Relaxed structures from a DFT study of gaseous ZnH; name: zinc monohydride

They can include metastable forms and fragments. An ion may have rearranged or come apart. Learned potentials proposed many of the starting structures.

The neutral form of ZnH (1 H and 1 Zn atoms, doublet), relaxed in ωB97X-D3(BJ):
2
pbc="F F F"
Zn 0.621 -0.208 -0.468
H -0.621 0.208 0.468

The cation of ZnH (1 H and 1 Zn atoms, charge +1, singlet), relaxed in ωB97X-D3(BJ):
2
pbc="F F F"
Zn 0.604 -0.18 -0.43
H -0.604 0.18 0.43

The anion of ZnH (1 H and 1 Zn atoms, charge -1, singlet), relaxed in ωB97X-D3(BJ):
2
pbc="F F F"
Zn 0.681 -0.228 -0.537
H -0.681 0.228 0.537
